Relaxed structures from a DFT study of B2H6 adsorbed on bare amorphous InGaZnO4

They can include metastable forms and reference structures, such as a clean host or a free molecule. Learned potentials proposed many of the starting structures, and made any amorphous part.

A slab (B2Ga12H12In12O51Zn12), relaxed in r2SCAN+rVV10 with the first 49 atoms held:
101
Lattice="10.829 0 0 0.3179 10.7511 0 0 0 32" pbc="T T F"
H 6.159 1.301 5.038
H 9.985 6.903 5
O 6.706 1.677 5.732
H 1.831 8.44 5.737
O 10.09 6.826 5.95
H 6.772 5.285 6.134
O 8.868 9.608 6.05
O 2.513 8.651 6.381
H 3.297 10.146 6.561
Zn 3.717 7.121 6.902
Zn 6.086 3.032 7.03
O 6.423 4.947 6.963
O 2.601 5.678 7.016
In 7.698 0.346 7.124
Zn 0.766 6.134 7.088
Ga 9.493 8.29 7.071
O 3.888 10.652 7.162
O 5.386 7.717 7.442
O 4.489 2.702 8.114
O 0.259 7.92 8.051
O 1.716 3.176 8.243
Zn 1.709 9.127 8.236
Ga 4.83 9.322 8.173
O 7.258 2.042 8.269
In 2.622 1.39 8.402
H 9.552 5.044 8.396
O 10.501 5.272 8.447
O 8.415 7.617 8.45
O 6.345 10.305 8.376
In 3.377 4.463 8.578
In 6.727 6.307 8.645
O 9.246 10.389 8.787
O 0.994 0.127 8.881
O 3.435 8.629 9.243
In 5.629 1.426 9.6
O 8.09 4.944 9.619
O 4.987 5.459 9.582
Ga 10.218 0.599 9.681
O 9.913 2.411 9.734
Zn 8.079 2.971 9.749
In 10.23 7.105 9.838
In 7.68 9.351 9.783
In 0.573 3.853 9.89
O 3.678 0.929 10.12
O 2.184 5.177 10.183
Zn 4.381 7.154 10.381
O 6.287 7.765 10.385
O 6.467 2.804 10.964
Zn 2.419 8.977 10.968
O 6.559 0.065 11.005
O 0.611 8.414 10.986
O 10.434 5.528 11.192
O 8.832 8.293 11.179
Zn 5.693 4.551 11.286
O 1.504 2.467 11.426
Ga 8.696 5.009 11.416
O 9.987 0.286 11.526
Ga 2.926 1.263 11.795
O 3.235 7.312 11.918
Ga 7.116 7.514 12.12
Ga 10.209 9.25 12.077
In 2.368 5.392 12.225
O 7.148 5.661 12.159
O 9.022 3.423 12.285
O 2.871 10.259 12.29
In 10.648 2.029 12.624
O 4.257 4.565 12.596
In 6.404 1.161 12.685
O 4.351 1.676 12.901
O 5.794 8.395 13.248
Zn 3.902 8.476 13.355
O 8.357 7.81 13.55
Ga 4.696 3.286 13.844
O 1.222 4.708 13.819
O 6.532 2.891 13.928
O 10.682 9.576 13.857
O 1.342 1.483 14.03
Ga 8.264 3.399 14.005
Zn 1.878 10.394 14.003
O 7.503 10.624 14.222
O 9.369 1.958 14.358
Ga 7.053 8.881 14.529
Zn 9.05 0.107 14.61
O 2.517 8.721 14.662
O 8.849 4.946 14.831
Zn 0.822 8.034 14.8
Ga 10.74 5.023 15.146
Ga 8.598 6.806 15.096
In 1.962 3.059 15.212
O 3.903 3.336 15.433
O 10.455 6.828 15.48
O 7.433 7.868 15.998
O 0.452 3.795 16.323
H 10.088 10.605 16.317
H 10.065 1.862 16.733
B 9.483 0.758 17.096
H 8.344 0.974 17.344
H 1.092 1.231 17.439
B 10.837 1.588 17.785
H 10.141 0.476 18.165
H 10.661 2.382 18.643

A slab (B2Ga12H12In12O51Zn12), relaxed in r2SCAN+rVV10 with the first 49 atoms held:
101
Lattice="10.829 0 0 0.3179 10.7511 0 0 0 32" pbc="T T F"
H 6.159 1.301 5.038
H 9.985 6.903 5
O 6.706 1.677 5.732
H 1.831 8.44 5.737
O 10.09 6.826 5.95
H 6.772 5.285 6.134
O 8.868 9.608 6.05
O 2.513 8.651 6.381
H 3.297 10.146 6.561
Zn 3.717 7.121 6.902
Zn 6.086 3.032 7.03
O 6.423 4.947 6.963
O 2.601 5.678 7.016
In 7.698 0.346 7.124
Zn 0.766 6.134 7.088
Ga 9.493 8.29 7.071
O 3.888 10.652 7.162
O 5.386 7.717 7.442
O 4.489 2.702 8.114
O 0.259 7.92 8.051
O 1.716 3.176 8.243
Zn 1.709 9.127 8.236
Ga 4.83 9.322 8.173
O 7.258 2.042 8.269
In 2.622 1.39 8.402
H 9.552 5.044 8.396
O 10.501 5.272 8.447
O 8.415 7.617 8.45
O 6.345 10.305 8.376
In 3.377 4.463 8.578
In 6.727 6.307 8.645
O 9.246 10.389 8.787
O 0.994 0.127 8.881
O 3.435 8.629 9.243
In 5.629 1.426 9.6
O 8.09 4.944 9.619
O 4.987 5.459 9.582
Ga 10.218 0.599 9.681
O 9.913 2.411 9.734
Zn 8.079 2.971 9.749
In 10.23 7.105 9.838
In 7.68 9.351 9.783
In 0.573 3.853 9.89
O 3.678 0.929 10.12
O 2.184 5.177 10.183
Zn 4.381 7.154 10.381
O 6.287 7.765 10.385
O 6.467 2.804 10.964
Zn 2.419 8.977 10.968
O 6.559 0.065 11.005
O 0.61 8.413 10.988
O 10.435 5.528 11.192
O 8.83 8.292 11.182
Zn 5.694 4.552 11.283
O 1.504 2.469 11.425
Ga 8.697 5.007 11.418
O 9.988 0.283 11.524
Ga 2.924 1.264 11.795
O 3.233 7.314 11.915
Ga 7.113 7.511 12.12
Ga 10.209 9.248 12.079
In 2.366 5.397 12.224
O 7.148 5.659 12.158
O 9.027 3.423 12.289
O 2.863 10.262 12.291
In 10.648 2.022 12.622
O 4.256 4.569 12.593
In 6.399 1.158 12.685
O 4.35 1.682 12.901
O 5.783 8.384 13.246
Zn 3.892 8.471 13.36
O 8.348 7.808 13.555
Ga 4.705 3.292 13.84
O 1.226 4.729 13.828
O 6.537 2.887 13.928
O 10.669 9.58 13.862
O 1.351 1.493 14.029
Ga 8.272 3.389 14.009
Zn 1.873 10.401 14.008
O 7.477 10.618 14.228
O 9.368 1.938 14.349
Ga 7.037 8.871 14.531
Zn 9.026 0.093 14.606
O 2.507 8.723 14.663
O 8.846 4.942 14.833
Zn 0.807 8.049 14.823
Ga 8.59 6.801 15.101
In 1.973 3.084 15.193
Ga 10.734 5.023 15.157
O 3.913 3.352 15.43
O 10.446 6.828 15.492
O 7.42 7.861 16.001
O 0.444 3.772 16.312
H 9.484 10.722 16.495
H 10.428 1.577 16.576
H 0.718 10.435 16.591
B 10.27 0.329 16.889
B 10.409 1.73 17.908
H 10.143 0.403 18.158
H 9.44 2.337 18.218
H 0.661 1.939 18.343

A slab (B2Ga12H12In12O51Zn12), relaxed in r2SCAN+rVV10 with the first 49 atoms held:
101
Lattice="10.829 0 0 0.3179 10.7511 0 0 0 32" pbc="T T F"
H 6.159 1.301 5.038
H 9.985 6.903 5
O 6.706 1.677 5.732
H 1.831 8.44 5.737
O 10.09 6.826 5.95
H 6.772 5.285 6.134
O 8.868 9.608 6.05
O 2.513 8.651 6.381
H 3.297 10.146 6.561
Zn 3.717 7.121 6.902
Zn 6.086 3.032 7.03
O 6.423 4.947 6.963
O 2.601 5.678 7.016
In 7.698 0.346 7.124
Zn 0.766 6.134 7.088
Ga 9.493 8.29 7.071
O 3.888 10.652 7.162
O 5.386 7.717 7.442
O 4.489 2.702 8.114
O 0.259 7.92 8.051
O 1.716 3.176 8.243
Zn 1.709 9.127 8.236
Ga 4.83 9.322 8.173
O 7.258 2.042 8.269
In 2.622 1.39 8.402
H 9.552 5.044 8.396
O 10.501 5.272 8.447
O 8.415 7.617 8.45
O 6.345 10.305 8.376
In 3.377 4.463 8.578
In 6.727 6.307 8.645
O 9.246 10.389 8.787
O 0.994 0.127 8.881
O 3.435 8.629 9.243
In 5.629 1.426 9.6
O 8.09 4.944 9.619
O 4.987 5.459 9.582
Ga 10.218 0.599 9.681
O 9.913 2.411 9.734
Zn 8.079 2.971 9.749
In 10.23 7.105 9.838
In 7.68 9.351 9.783
In 0.573 3.853 9.89
O 3.678 0.929 10.12
O 2.184 5.177 10.183
Zn 4.381 7.154 10.381
O 6.287 7.765 10.385
O 6.467 2.804 10.964
Zn 2.419 8.977 10.968
O 6.557 0.065 11.004
O 0.61 8.414 10.986
O 10.435 5.526 11.191
O 8.831 8.292 11.181
Zn 5.694 4.553 11.285
O 1.499 2.473 11.438
Ga 8.699 5 11.42
O 9.986 0.287 11.526
Ga 2.921 1.268 11.79
O 3.227 7.313 11.909
Ga 7.115 7.509 12.118
Ga 10.211 9.251 12.077
In 2.362 5.395 12.224
O 7.151 5.657 12.158
O 9.033 3.421 12.303
O 2.845 10.273 12.29
In 10.649 2.019 12.641
O 4.256 4.574 12.593
In 6.387 1.165 12.68
O 4.34 1.688 12.901
O 5.774 8.367 13.242
Zn 3.887 8.453 13.361
O 8.341 7.817 13.556
Ga 4.7 3.297 13.841
O 1.225 4.74 13.829
O 6.532 2.892 13.923
O 10.666 9.585 13.862
Ga 8.268 3.388 14.021
Zn 1.884 10.409 14.019
O 1.33 1.5 14.069
O 7.442 10.614 14.218
O 9.349 1.925 14.365
Ga 7.016 8.866 14.529
Zn 8.992 0.077 14.571
O 2.505 8.716 14.653
O 8.844 4.946 14.835
Zn 0.804 8.047 14.809
Ga 8.58 6.804 15.098
In 1.973 3.104 15.216
Ga 10.735 5.037 15.163
O 3.917 3.356 15.435
O 10.435 6.843 15.49
O 7.404 7.856 15.998
O 0.452 3.806 16.327
H 10.559 1.309 16.407
H 9.432 10.506 16.436
H 1.33 10.397 16.55
B 9.635 0.662 17.068
B 0.524 0.551 17.155
H 8.939 1.462 17.59
H 1.191 1.312 17.776
H 10.409 0.087 17.962

A slab (B2Ga12H12In12O51Zn12), relaxed in r2SCAN+rVV10 with the first 49 atoms held:
101
Lattice="10.829 0 0 0.3179 10.7511 0 0 0 32" pbc="T T F"
H 6.159 1.301 5.038
H 9.985 6.903 5
O 6.706 1.677 5.732
H 1.831 8.44 5.737
O 10.09 6.826 5.95
H 6.772 5.285 6.134
O 8.868 9.608 6.05
O 2.513 8.651 6.381
H 3.297 10.146 6.561
Zn 3.717 7.121 6.902
Zn 6.086 3.032 7.03
O 6.423 4.947 6.963
O 2.601 5.678 7.016
In 7.698 0.346 7.124
Zn 0.766 6.134 7.088
Ga 9.493 8.29 7.071
O 3.888 10.652 7.162
O 5.386 7.717 7.442
O 4.489 2.702 8.114
O 0.259 7.92 8.051
O 1.716 3.176 8.243
Zn 1.709 9.127 8.236
Ga 4.83 9.322 8.173
O 7.258 2.042 8.269
In 2.622 1.39 8.402
H 9.552 5.044 8.396
O 10.501 5.272 8.447
O 8.415 7.617 8.45
O 6.345 10.305 8.376
In 3.377 4.463 8.578
In 6.727 6.307 8.645
O 9.246 10.389 8.787
O 0.994 0.127 8.881
O 3.435 8.629 9.243
In 5.629 1.426 9.6
O 8.09 4.944 9.619
O 4.987 5.459 9.582
Ga 10.218 0.599 9.681
O 9.913 2.411 9.734
Zn 8.079 2.971 9.749
In 10.23 7.105 9.838
In 7.68 9.351 9.783
In 0.573 3.853 9.89
O 3.678 0.929 10.12
O 2.184 5.177 10.183
Zn 4.381 7.154 10.381
O 6.287 7.765 10.385
O 6.467 2.804 10.964
Zn 2.419 8.977 10.968
O 6.566 0.088 11.009
O 0.621 8.322 11.099
O 10.392 5.441 11.21
O 8.82 8.245 11.159
Zn 5.65 4.573 11.303
O 9.941 0.206 11.507
Ga 8.647 4.962 11.458
O 1.56 2.529 11.579
Ga 2.978 1.282 11.759
O 3.308 7.403 11.971
Ga 7.122 7.543 12.13
In 2.343 5.521 12.205
O 7.127 5.67 12.218
Ga 10.158 9.152 12.152
In 10.515 2.061 12.327
O 2.774 10.343 12.284
In 6.459 1.312 12.63
O 8.923 3.414 12.617
O 4.185 4.588 12.596
O 4.352 1.669 12.924
O 5.891 8.581 13.253
Zn 3.978 8.614 13.39
O 8.425 7.919 13.534
O 1.162 4.792 13.822
Ga 4.548 3.307 13.855
O 10.673 9.558 13.913
Zn 1.713 10.457 13.881
O 6.384 3.041 13.974
O 7.482 0.132 14.094
Ga 8.029 3.696 14.248
O 0.405 1.378 14.261
Ga 7.217 9.168 14.428
Zn 9.347 0.45 14.522
O 2.61 8.931 14.703
In 1.695 2.947 14.87
O 8.789 5.233 14.922
Zn 0.978 8.14 14.916
Ga 10.679 5.237 15.019
Ga 8.682 7.127 15.198
O 8.758 2.341 15.43
O 3.585 3.226 15.365
O 10.543 6.976 15.587
O 7.592 8.312 16.006
H 10.288 3.239 16.219
O 0.24 3.824 16.206
H 6.686 2.033 16.431
B 8.043 1.93 16.548
H 6.664 4.035 16.774
H 8.278 0.857 17.031
B 6.829 2.976 17.297
H 8.077 2.832 17.583
H 6.234 2.637 18.266
